Relaxed structures from a DFT study of Ti on Al's site at the I2 stacking fault on (0001) in AlN (P63mc)

They can include metastable forms and reference structures, such as a clean host or a free molecule. Learned potentials proposed many of the starting structures, and made any amorphous part.

A guest at one site (Al119N120Ti, charge +1), relaxed in r2SCAN:
240
Lattice="9.3213 -5.3817 0 0 10.7633 0 -1.5536 -0.8969 24.9637" pbc="T T T"
N 4.66 -2.69 1.863
N 7.768 -2.691 1.863
N 0 0 1.863
N 3.107 0.002 1.859
N 6.214 0 1.863
N 1.555 2.69 1.859
N 4.659 2.69 1.859
N 7.767 2.691 1.863
N 0 5.381 1.863
N 3.107 5.381 1.863
N 6.213 5.381 1.863
N 1.553 8.073 1.863
Al 6.214 -3.588 2.47
Al 1.551 -0.898 2.471
Al 4.663 -0.898 2.471
Al 7.768 -0.897 2.47
Al -0.002 1.792 2.471
Al 3.107 1.794 2.472
Al 6.216 1.792 2.471
Al 1.554 4.487 2.471
Al 4.66 4.487 2.471
Al 7.767 4.484 2.47
Al 0 7.176 2.47
Al 3.107 7.176 2.47
N 6.214 -3.588 4.358
N 1.554 -0.896 4.358
N 4.66 -0.896 4.358
N 7.767 -0.897 4.359
N 0.001 1.794 4.358
N 3.107 1.794 4.357
N 6.213 1.794 4.358
N 1.553 4.484 4.358
N 4.66 4.484 4.358
N 7.768 4.485 4.358
N 0 7.176 4.358
N 3.107 7.175 4.358
Al 4.66 -2.691 4.962
Al 7.767 -2.691 4.962
Al 0 0 4.962
Al 3.107 0 4.963
Al 6.214 0 4.962
Al 1.553 2.691 4.963
Al 4.66 2.691 4.963
Al 7.768 2.691 4.962
Al -0.001 5.382 4.962
Al 3.107 5.382 4.962
Al 6.214 5.382 4.962
Al 1.553 8.072 4.962
N 4.66 -2.691 6.853
N 7.768 -2.691 6.853
N 0 0 6.853
N 3.107 0 6.853
N 6.214 0 6.853
N 1.553 2.691 6.853
N 4.66 2.691 6.853
N 7.767 2.691 6.853
N 0 5.381 6.853
N 3.107 5.381 6.853
N 6.214 5.382 6.853
N 1.553 8.073 6.853
Al 6.214 -3.588 7.452
Al 1.553 -0.897 7.453
Al 4.66 -0.897 7.453
Al 7.767 -0.897 7.452
Al 0 1.794 7.453
Al 3.107 1.794 7.453
Al 6.214 1.794 7.452
Al 1.553 4.485 7.452
Al 4.66 4.485 7.452
Al 7.768 4.485 7.452
Al 0 7.176 7.452
Al 3.107 7.176 7.452
N 6.214 -3.587 9.346
N 1.553 -0.897 9.347
N 4.66 -0.897 9.346
N 7.767 -0.897 9.346
N 0 1.794 9.347
N 3.107 1.794 9.347
N 6.214 1.794 9.346
N 1.553 4.484 9.346
N 4.66 4.485 9.346
N 7.768 4.485 9.346
N 0 7.175 9.346
N 3.107 7.175 9.346
Al 4.66 -2.691 9.941
Al 7.767 -2.691 9.941
Al 0 0 9.942
Al 3.106 0 9.942
Al 6.213 0 9.941
Al 1.553 2.691 9.942
Al 4.66 2.691 9.941
Al 7.768 2.691 9.941
Al -0.001 5.382 9.941
Al 3.107 5.382 9.941
Al 6.214 5.382 9.941
Al 1.553 8.073 9.941
N 4.659 -2.69 11.85
N 7.767 -2.69 11.851
N 0 0.001 11.852
N 3.106 0.001 11.852
N 6.213 0.001 11.851
N 1.553 2.691 11.852
N 4.66 2.691 11.851
N 7.768 2.691 11.85
N -0.001 5.381 11.85
N 3.107 5.381 11.851
N 6.214 5.382 11.85
N 1.553 8.073 11.851
Al 7.767 -4.484 12.454
Al 3.106 -1.794 12.454
Al 6.213 -1.793 12.452
Al 1.553 0.897 12.456
Al 4.66 0.898 12.454
Al 7.767 0.897 12.452
Al -0.001 3.588 12.454
Al 3.107 3.588 12.454
Al 6.214 3.588 12.452
Al 1.553 6.278 12.452
Al 4.66 6.279 12.452
Al 0 8.97 12.454
N 7.768 -4.484 14.367
N 3.105 -1.793 14.367
N 6.213 -1.793 14.364
N 1.553 0.897 14.371
N 4.659 0.898 14.367
N 7.767 0.897 14.364
N -0.001 3.587 14.367
N 3.106 3.587 14.367
N 6.214 3.589 14.364
N 1.553 6.279 14.364
N 4.66 6.279 14.364
N 0 8.97 14.367
Al 6.213 -3.587 14.962
Al 1.553 -0.897 14.966
Al 4.66 -0.897 14.962
Al 7.766 -0.896 14.962
Al -0.001 1.794 14.966
Al 3.106 1.794 14.966
Al 6.214 1.795 14.962
Al 1.553 4.486 14.962
Al 4.661 4.486 14.962
Al 7.766 4.485 14.962
Al -0.001 7.175 14.962
Al 3.106 7.175 14.962
N 6.213 -3.587 16.863
N 1.553 -0.896 16.874
N 4.661 -0.897 16.864
N 7.766 -0.896 16.863
N 0 1.794 16.874
N 3.106 1.794 16.874
N 6.214 1.795 16.863
N 1.553 4.486 16.864
N 4.661 4.486 16.863
N 7.766 4.485 16.864
N -0.001 7.175 16.863
N 3.106 7.175 16.863
Al 7.762 -4.486 17.444
Al 3.111 -1.797 17.444
Al 6.214 -1.794 17.447
Al 1.553 0.897 17.448
Al 4.665 0.895 17.444
Al 7.767 0.897 17.446
Al -0.002 3.594 17.444
Al 3.107 3.594 17.444
Al 6.212 3.588 17.447
Al 1.553 6.28 17.447
Al 4.66 6.279 17.446
Al -0.005 8.966 17.444
N 7.762 -4.486 19.35
N 3.11 -1.797 19.35
N 4.665 0.895 19.35
N 7.767 0.897 19.348
N -0.001 3.593 19.35
N 3.107 3.593 19.35
N 4.66 6.279 19.348
N -0.005 8.967 19.35
N 6.214 -1.794 19.35
N 1.553 0.897 19.377
N 6.213 3.588 19.35
N 1.553 6.28 19.35
Al 6.208 -3.586 19.935
Al 1.553 -0.916 19.9
Al 4.663 -0.899 19.935
Al 7.763 -0.893 19.935
Al -0.017 1.804 19.9
Al 3.123 1.804 19.9
Al 6.219 1.796 19.935
Al 1.553 4.489 19.935
Al 4.664 4.489 19.935
Al 7.764 4.483 19.935
Al -0.002 7.171 19.935
Al 3.108 7.171 19.935
N 6.207 -3.585 21.837
N 1.553 -0.935 21.828
N 4.659 -0.896 21.838
N 7.761 -0.892 21.837
N -0.034 1.813 21.828
N 3.14 1.813 21.828
N 6.22 1.797 21.837
N 1.553 4.484 21.839
N 4.666 4.489 21.837
N 7.768 4.485 21.839
N -0.001 7.169 21.837
N 3.107 7.169 21.837
Al 7.729 -4.495 22.443
Al 3.135 -1.821 22.443
Al 6.216 -1.795 22.437
Ti 1.553 0.897 22.394
Al 4.698 0.886 22.443
Al 7.767 0.897 22.437
Al -0.01 3.626 22.443
Al 3.116 3.626 22.443
Al 6.212 3.587 22.437
Al 1.553 6.281 22.437
Al 4.66 6.279 22.437
Al -0.029 8.942 22.443
N 7.766 -4.485 24.329
N 3.108 -1.795 24.329
N 6.214 -1.794 24.33
N 1.553 0.897 24.316
N 4.662 0.897 24.329
N 7.767 0.897 24.33
N -0.001 3.589 24.329
N 3.108 3.589 24.329
N 6.214 3.588 24.33
N 1.553 6.278 24.33
N 4.66 6.279 24.33
N -0.001 8.968 24.329
Al 6.208 -3.585 24.939
Al 1.553 -0.929 24.945
Al 4.664 -0.899 24.94
Al 7.762 -0.893 24.939
Al -0.028 1.81 24.945
Al 3.134 1.81 24.945
Al 6.22 1.796 24.939
Al 1.553 4.489 24.94
Al 4.665 4.489 24.939
Al 7.764 4.483 24.94
Al -0.001 7.169 24.939
Al 3.108 7.169 24.939

A guest at one site (Al119N120Ti, charge +1), relaxed in r2SCAN:
240
Lattice="9.3213 -5.3817 0 0 10.7633 0 -1.5536 -0.8969 24.9637" pbc="T T T"
N 0 0 1.843
N 4.661 -2.691 1.858
N 7.767 -2.689 1.857
N 3.109 0 1.857
N 6.214 0 1.858
N 1.555 2.692 1.857
N 4.66 2.691 1.858
N 7.767 2.689 1.857
N 0 5.382 1.858
N 3.107 5.382 1.858
N 6.213 5.382 1.857
N 1.554 8.071 1.857
Al 6.211 -3.586 2.467
Al 1.581 -0.913 2.472
Al 4.667 -0.899 2.466
Al 7.767 -0.891 2.466
Al 0 1.826 2.472
Al 3.111 1.796 2.467
Al 6.209 1.79 2.466
Al 1.555 4.491 2.466
Al 4.655 4.483 2.466
Al 7.741 4.469 2.472
Al 0 7.172 2.467
Al 3.112 7.172 2.466
N 6.215 -3.588 4.354
N 1.552 -0.896 4.35
N 4.66 -0.897 4.354
N 7.768 -0.898 4.354
N 0 1.792 4.35
N 3.107 1.794 4.354
N 6.215 1.794 4.354
N 1.554 4.484 4.354
N 4.661 4.485 4.354
N 7.77 4.486 4.35
N 0 7.176 4.354
N 3.107 7.176 4.354
Al 4.66 -2.69 4.961
Al 7.766 -2.69 4.962
Al 0 0 4.963
Al 3.109 0.002 4.962
Al 6.214 0 4.961
Al 1.556 2.692 4.962
Al 4.661 2.691 4.961
Al 7.768 2.688 4.962
Al 0 5.381 4.961
Al 3.107 5.382 4.961
Al 6.212 5.383 4.962
Al 1.553 8.07 4.962
N 4.661 -2.691 6.85
N 7.769 -2.691 6.85
N 0 0 6.849
N 3.106 0 6.85
N 6.214 0 6.85
N 1.553 2.69 6.85
N 4.66 2.691 6.85
N 7.768 2.692 6.85
N 0 5.382 6.85
N 3.107 5.382 6.85
N 6.215 5.381 6.85
N 1.554 8.074 6.85
Al 6.214 -3.588 7.454
Al 1.554 -0.897 7.455
Al 4.661 -0.897 7.453
Al 7.768 -0.897 7.453
Al 0 1.794 7.455
Al 3.107 1.794 7.454
Al 6.214 1.794 7.453
Al 1.554 4.485 7.453
Al 4.661 4.485 7.453
Al 7.768 4.485 7.455
Al 0 7.176 7.454
Al 3.107 7.176 7.453
N 6.214 -3.588 9.345
N 1.553 -0.897 9.345
N 4.661 -0.897 9.345
N 7.768 -0.897 9.345
N 0 1.794 9.345
N 3.107 1.794 9.345
N 6.215 1.794 9.345
N 1.554 4.485 9.345
N 4.661 4.485 9.345
N 7.768 4.485 9.346
N 0 7.176 9.345
N 3.107 7.176 9.345
Al 4.661 -2.691 9.944
Al 7.768 -2.691 9.945
Al 0 0 9.946
Al 3.107 0 9.945
Al 6.214 0 9.944
Al 1.554 2.691 9.945
Al 4.661 2.691 9.944
Al 7.768 2.691 9.945
Al 0 5.382 9.944
Al 3.107 5.382 9.944
Al 6.214 5.382 9.945
Al 1.553 8.072 9.945
N 4.661 -2.691 11.851
N 7.768 -2.691 11.851
N 0 0 11.852
N 3.107 0 11.851
N 6.214 0 11.851
N 1.554 2.691 11.851
N 4.661 2.691 11.851
N 7.768 2.691 11.851
N 0 5.382 11.851
N 3.107 5.382 11.851
N 6.214 5.382 11.851
N 1.553 8.073 11.851
Al 7.768 -4.485 12.458
Al 3.107 -1.794 12.457
Al 6.214 -1.794 12.457
Al 1.554 0.897 12.458
Al 4.661 0.897 12.457
Al 7.768 0.897 12.458
Al 0 3.588 12.457
Al 3.108 3.588 12.457
Al 6.215 3.588 12.458
Al 1.553 6.279 12.457
Al 4.661 6.279 12.458
Al 0 8.97 12.458
N 7.768 -4.485 14.368
N 3.107 -1.793 14.367
N 6.214 -1.794 14.366
N 1.553 0.897 14.367
N 4.661 0.897 14.367
N 7.768 0.897 14.367
N 0 3.587 14.367
N 3.108 3.588 14.367
N 6.215 3.588 14.368
N 1.553 6.279 14.367
N 4.661 6.279 14.367
N 0 8.97 14.368
Al 6.215 -3.588 14.969
Al 1.553 -0.897 14.969
Al 4.661 -0.897 14.967
Al 7.768 -0.897 14.967
Al 0 1.794 14.969
Al 3.107 1.794 14.967
Al 6.214 1.794 14.969
Al 1.554 4.485 14.967
Al 4.661 4.485 14.969
Al 7.768 4.485 14.971
Al 0 7.176 14.969
Al 3.107 7.176 14.967
N 6.215 -3.588 16.869
N 1.553 -0.897 16.869
N 4.661 -0.897 16.866
N 7.768 -0.897 16.866
N -0.001 1.794 16.869
N 3.107 1.794 16.866
N 6.214 1.795 16.869
N 1.554 4.485 16.866
N 4.662 4.484 16.869
N 7.768 4.485 16.872
N 0 7.177 16.869
N 3.107 7.176 16.866
Al 7.768 -4.484 17.456
Al 3.108 -1.794 17.451
Al 6.214 -1.793 17.451
Al 1.554 0.897 17.452
Al 4.66 0.897 17.451
Al 7.768 0.896 17.452
Al 0 3.589 17.451
Al 3.107 3.587 17.451
Al 6.214 3.588 17.456
Al 1.554 6.278 17.451
Al 4.66 6.279 17.452
Al 0 8.969 17.456
N 7.768 -4.485 19.364
N 3.108 -1.794 19.353
N 6.214 -1.793 19.353
N 1.555 0.898 19.354
N 4.66 0.897 19.353
N 7.768 0.896 19.354
N 0 3.589 19.353
N 3.107 3.588 19.353
N 6.215 3.588 19.364
N 1.554 6.278 19.353
N 4.66 6.279 19.354
N 0 8.97 19.364
Al 6.21 -3.584 19.935
Al 1.559 -0.895 19.934
Al 4.661 -0.897 19.937
Al 7.768 -0.898 19.938
Al 0.005 1.798 19.934
Al 3.108 1.795 19.938
Al 6.214 1.788 19.935
Al 1.554 4.485 19.937
Al 4.655 4.487 19.935
Al 7.768 4.485 19.939
Al 0.001 7.17 19.934
Al 3.106 7.176 19.938
N 6.21 -3.585 21.841
N 1.558 -0.895 21.84
N 4.661 -0.897 21.839
N 7.768 -0.897 21.841
N 0.004 1.797 21.84
N 3.108 1.794 21.841
N 6.214 1.789 21.841
N 1.554 4.485 21.839
N 4.656 4.487 21.841
N 0.001 7.171 21.841
N 3.107 7.176 21.841
N 7.768 4.485 21.868
Al 7.768 -4.465 22.39
Al 3.112 -1.795 22.426
Al 6.213 -1.788 22.426
Al 1.557 0.899 22.426
Al 4.657 0.893 22.426
Al 7.768 0.893 22.426
Al 0.001 3.593 22.426
Al 3.102 3.586 22.426
Al 6.198 3.578 22.391
Al 1.558 6.275 22.426
Al 4.657 6.281 22.426
Al 0.017 8.96 22.39
N 7.768 -4.446 24.319
N 3.114 -1.797 24.328
N 6.213 -1.787 24.328
N 1.553 0.897 24.33
N 4.655 0.893 24.328
N 7.768 0.898 24.33
N 0.001 3.595 24.328
N 3.101 3.585 24.328
N 6.181 3.569 24.319
N 1.559 6.274 24.328
N 4.662 6.278 24.33
N 0.033 8.95 24.319
Al 6.186 -3.56 24.934
Al 1.592 -0.886 24.934
Al 4.661 -0.897 24.928
Al 7.768 -0.899 24.928
Al 0.029 1.821 24.934
Al 3.109 1.795 24.928
Al 6.205 1.756 24.934
Al 1.554 4.485 24.928
Al 4.623 4.496 24.934
Ti 7.768 4.485 24.885
Al 0.01 7.137 24.934
Al 3.105 7.177 24.928
